Relaxed structures: Cmcm ScGe(111) on Pmn21 Te2SO7(010)

4 cells of ScGe(111) on 3 of Te2SO7(010), with [3-1-2] along [100]; the film is strained by +4.8% and +1.3% in the plane and −1.1% along its normal. The learned potential PET-MAD placed the film on the substrate, for up to three pairs of terminations. DFT then relaxed up to 6 Å on each side of the interface, with the rest of the substrate held and the rest of the film rigid, and the same atoms of each slab alone.

The interface (40 Ge, 126 O, 18 S, 40 Sc and 36 Te atoms), relaxed in r2SCAN+rVV10:
260
Lattice="0 8.8242 0 -13.7936 0 0 0 0 50.4" pbc="T T F"
O -13.474 4.415 7.218
O -8.877 4.415 7.218
O -4.279 4.415 7.218
S -9.466 4.416 8.505
S -4.868 4.416 8.505
S -0.27 4.416 8.505
O -10.331 3.195 8.72
O -5.733 3.195 8.72
O -1.135 3.195 8.72
O -10.328 5.638 8.723
O -5.73 5.638 8.723
O -1.132 5.638 8.723
O -13.063 4.413 9.636
O -8.465 4.413 9.636
O -3.867 4.413 9.636
Te -11.491 2.673 10.489
Te -6.893 2.673 10.489
Te -2.295 2.673 10.489
Te -11.498 6.148 10.497
Te -6.9 6.148 10.497
Te -2.302 6.148 10.497
O -9.819 1.97 11.104
O -5.221 1.97 11.104
O -0.623 1.97 11.104
O -9.829 6.855 11.111
O -5.231 6.855 11.111
O -0.633 6.855 11.111
O -10.977 4.411 11.158
O -6.379 4.411 11.158
O -1.781 4.411 11.158
O -12.108 2.403 12.412
O -7.51 2.403 12.412
O -2.912 2.403 12.412
O -12.116 6.41 12.418
O -7.518 6.41 12.418
O -2.92 6.41 12.418
O -13.28 8.822 12.448
O -8.683 8.822 12.448
O -4.085 8.822 12.448
Te -9.2 1.777 13.018
Te -4.602 1.777 13.018
Te -0.004 1.777 13.018
Te -9.204 7.047 13.024
Te -4.606 7.047 13.024
Te -0.009 7.047 13.024
O -13.658 4.412 14.016
O -9.06 4.412 14.016
O -4.462 4.412 14.016
O -10.772 0 14.145
O -6.175 0 14.145
O -1.577 0 14.145
O -12.692 1.22 14.936
O -8.094 1.22 14.936
O -3.496 1.22 14.936
O -12.692 7.604 14.936
O -8.094 7.604 14.936
O -3.496 7.604 14.936
S -11.856 0 15.141
S -7.258 0 15.141
S -2.66 0 15.141
S -9.557 4.412 15.386
S -4.959 4.412 15.386
S -0.361 4.412 15.386
O -10.393 3.192 15.591
O -5.795 3.192 15.591
O -1.197 3.192 15.591
O -10.393 5.632 15.591
O -5.795 5.632 15.591
O -1.197 5.632 15.591
O -13.071 4.412 16.382
O -8.473 4.412 16.382
O -3.876 4.412 16.382
O -11.359 0 16.512
O -6.761 0 16.512
O -2.163 0 16.512
Te -11.512 2.643 17.489
Te -6.914 2.643 17.489
Te -2.316 2.643 17.489
Te -11.512 6.181 17.489
Te -6.914 6.181 17.489
Te -2.316 6.181 17.489
O -9.792 2.091 18.074
O -5.194 2.091 18.074
O -0.596 2.091 18.074
O -11.077 4.412 18.098
O -6.479 4.412 18.098
O -1.881 4.412 18.098
O -9.792 6.733 18.074
O -5.194 6.733 18.074
O -0.596 6.733 18.074
O -13.376 0 19.36
O -8.778 0 19.36
O -4.18 0 19.36
O -12.091 2.321 19.384
O -7.493 2.321 19.384
O -2.895 2.321 19.384
O -12.091 6.503 19.384
O -7.493 6.503 19.384
O -2.895 6.503 19.384
Te -9.213 1.769 19.969
Te -4.615 1.769 19.969
Te -0.017 1.769 19.969
Te -9.213 7.055 19.969
Te -4.615 7.055 19.969
Te -0.017 7.055 19.969
O -13.658 4.412 20.946
O -9.06 4.412 20.946
O -4.462 4.412 20.946
O -10.772 0 21.076
O -6.175 0 21.076
O -1.577 0 21.076
O -12.692 1.22 21.866
O -8.094 1.22 21.866
O -3.496 1.22 21.866
O -12.692 7.604 21.866
O -8.094 7.604 21.866
O -3.496 7.604 21.866
S -11.856 0 22.072
S -7.258 0 22.072
S -2.66 0 22.072
S -9.557 4.412 22.317
S -4.959 4.412 22.317
S -0.361 4.412 22.317
O -10.393 3.192 22.522
O -5.795 3.192 22.522
O -1.197 3.192 22.522
O -10.393 5.632 22.522
O -5.795 5.632 22.522
O -1.197 5.632 22.522
O -13.071 4.412 23.313
O -8.473 4.412 23.313
O -3.876 4.412 23.313
O -11.362 0.005 23.449
O -6.755 0.021 23.442
O -2.166 0.011 23.449
Te -11.544 2.651 24.369
Te -6.954 2.719 24.435
Te -2.339 2.694 24.379
Te -11.505 6.186 24.445
Te -6.605 6.279 24.479
Te -2.492 6.247 24.558
O -4.906 6.731 24.901
O -9.851 1.991 24.979
O -0.634 2.126 25.024
O -11.03 4.403 25.017
O -6.322 4.401 25.03
O -0.647 6.752 25.022
O -5.298 1.928 25.121
O -1.957 4.447 25.066
O -9.821 6.81 25.079
O -13.511 0.03 26.285
O -8.596 0.048 26.309
O -12.138 2.381 26.284
O -2.938 2.398 26.308
O -7.618 2.553 26.336
O -12.194 6.41 26.341
O -7.393 6.467 26.402
O -2.675 6.58 26.52
O -4.076 0.007 26.62
Te -9.268 1.765 26.864
Te -4.609 1.768 26.921
Te -0.053 1.81 26.911
Te -9.074 7.093 26.903
Te -0.116 7.063 26.86
Te -4.191 7.129 27.659
O -10.798 8.792 27.664
O -1.548 0.308 28.315
O -6.046 0.146 28.36
O -12.518 1.278 28.695
S -11.751 0.012 28.814
O -8.105 1.395 28.757
O -12.618 7.652 28.771
O -8.08 7.784 28.881
S -7.3 0.193 29.13
O -2.148 2.433 29.271
S -1.952 1.027 29.554
O -10.98 0.017 30.062
O -3.206 0.404 30.081
O -6.996 0.301 30.561
O -0.872 0.82 30.572
Ge -12.06 2.617 32
Ge -5.159 2.638 31.996
Ge -1.796 6.722 32.043
Sc -3.827 8.781 32.027
Ge -8.721 6.723 32.061
Sc -10.782 8.709 32.129
Sc -7.343 4.291 32.285
Sc -0.446 4.293 32.268
Sc -7.374 0.664 32.596
Sc -0.495 0.71 32.571
Ge -9.6 2.517 32.668
Sc -10.86 5.068 32.73
Sc -3.956 5.102 32.739
Ge -13.075 6.909 32.673
Ge -6.179 6.885 32.699
Ge -2.748 2.581 32.793
Ge -9.894 0.739 34.634
Ge -3.008 0.731 34.614
Ge -13.32 5.174 34.669
Ge -6.415 5.18 34.673
Sc -11.985 2.629 34.76
Sc -5.099 2.641 34.764
Sc -8.553 7.063 34.763
Sc -1.647 7.066 34.754
Sc -8.67 3.477 35.309
Sc -1.771 3.492 35.323
Sc -12.118 7.903 35.288
Sc -5.228 7.912 35.273
Ge -7.317 0.993 35.399
Ge -0.427 0.994 35.402
Ge -10.763 5.407 35.446
Ge -3.865 5.427 35.45
Ge -11.076 3.551 37.23
Ge -4.18 3.551 37.23
Ge -7.628 7.963 37.23
Ge -0.731 7.963 37.23
Sc -9.721 1.06 37.361
Sc -2.824 1.06 37.361
Sc -13.169 5.473 37.361
Sc -6.273 5.473 37.361
Sc -13.31 1.913 37.928
Sc -6.413 1.913 37.928
Sc -9.862 6.325 37.928
Sc -2.965 6.325 37.928
Ge -8.503 3.834 38.06
Ge -1.606 3.834 38.06
Ge -11.951 8.246 38.06
Ge -5.054 8.246 38.06
Ge -8.833 1.959 39.851
Ge -1.936 1.959 39.851
Ge -12.281 6.372 39.851
Ge -5.384 6.372 39.851
Sc -10.904 3.886 39.986
Sc -4.007 3.886 39.986
Sc -7.456 8.299 39.986
Sc -0.559 8.299 39.986
Sc -11.043 0.324 40.526
Sc -4.146 0.324 40.526
Sc -7.594 4.736 40.526
Sc -0.698 4.736 40.526
Ge -13.146 2.216 40.626
Ge -6.25 2.216 40.626
Ge -9.698 6.629 40.626
Ge -2.801 6.629 40.626
Ge -13.402 0.446 42.611
Ge -6.505 0.446 42.611
Sc -8.729 2.295 42.567
Sc -1.833 2.295 42.567
Ge -9.954 4.858 42.611
Ge -3.057 4.858 42.611
Sc -12.178 6.707 42.567
Sc -5.281 6.707 42.567
Sc -12.233 3.07 43.013
Sc -5.336 3.07 43.013
Sc -8.785 7.482 43.013
Sc -1.888 7.482 43.013
Ge -10.873 0.505 43.329
Ge -3.976 0.505 43.329
Ge -7.425 4.917 43.329
Ge -0.528 4.917 43.329

The strained slab of Cmcm ScGe(111) alone (40 Ge and 40 Sc atoms), relaxed in r2SCAN+rVV10:
80
Lattice="0 8.8242 0 -13.7936 0 0 0 0 25.6" pbc="T T F"
Ge -12.065 2.259 7.109
Ge -5.168 2.259 7.108
Ge -8.616 6.672 7.108
Ge -1.719 6.672 7.108
Sc -7.284 4.103 7.424
Sc -0.387 4.103 7.424
Sc -10.732 8.515 7.425
Sc -3.835 8.515 7.424
Ge -9.554 2.307 7.774
Ge -2.657 2.307 7.775
Ge -13.002 6.72 7.774
Ge -6.105 6.72 7.774
Sc -7.335 0.455 7.877
Sc -0.438 0.455 7.877
Sc -10.783 4.867 7.877
Sc -3.887 4.867 7.877
Ge -9.828 0.519 9.822
Ge -2.931 0.518 9.822
Ge -13.277 4.93 9.822
Ge -6.38 4.931 9.822
Sc -11.935 2.42 9.898
Sc -5.038 2.42 9.898
Sc -8.486 6.832 9.898
Sc -1.59 6.832 9.898
Sc -8.623 3.271 10.447
Sc -1.727 3.271 10.447
Sc -12.072 7.683 10.447
Sc -5.175 7.683 10.447
Ge -7.253 0.789 10.586
Ge -0.356 0.789 10.586
Ge -10.701 5.201 10.586
Ge -3.804 5.202 10.586
Ge -11.018 3.335 12.385
Ge -4.121 3.335 12.385
Ge -7.569 7.747 12.385
Ge -0.672 7.747 12.385
Sc -9.662 0.844 12.517
Sc -2.765 0.844 12.517
Sc -13.111 5.256 12.517
Sc -6.214 5.256 12.517
Sc -13.251 1.696 13.083
Sc -6.354 1.696 13.083
Sc -9.803 6.108 13.083
Sc -2.906 6.108 13.083
Ge -8.444 3.617 13.216
Ge -1.547 3.617 13.216
Ge -11.892 8.03 13.216
Ge -4.995 8.03 13.216
Ge -8.774 1.743 15.007
Ge -1.877 1.743 15.007
Ge -12.222 6.155 15.007
Ge -5.325 6.155 15.007
Sc -10.845 3.67 15.142
Sc -3.948 3.67 15.142
Sc -7.397 8.082 15.142
Sc -0.5 8.082 15.142
Sc -10.984 0.107 15.681
Sc -4.087 0.107 15.681
Sc -7.536 4.519 15.681
Sc -0.639 4.519 15.681
Ge -13.088 2 15.782
Ge -6.191 2 15.782
Ge -9.639 6.412 15.782
Ge -2.742 6.412 15.782
Sc -8.671 2.079 17.723
Sc -1.774 2.079 17.723
Sc -12.119 6.491 17.723
Sc -5.222 6.491 17.723
Ge -13.343 0.229 17.767
Ge -6.446 0.229 17.767
Ge -9.895 4.642 17.767
Ge -2.998 4.642 17.767
Sc -12.174 2.854 18.169
Sc -5.277 2.854 18.169
Sc -8.726 7.266 18.169
Sc -1.829 7.266 18.169
Ge -10.814 0.288 18.485
Ge -3.917 0.288 18.485
Ge -7.366 4.701 18.485
Ge -0.469 4.701 18.485
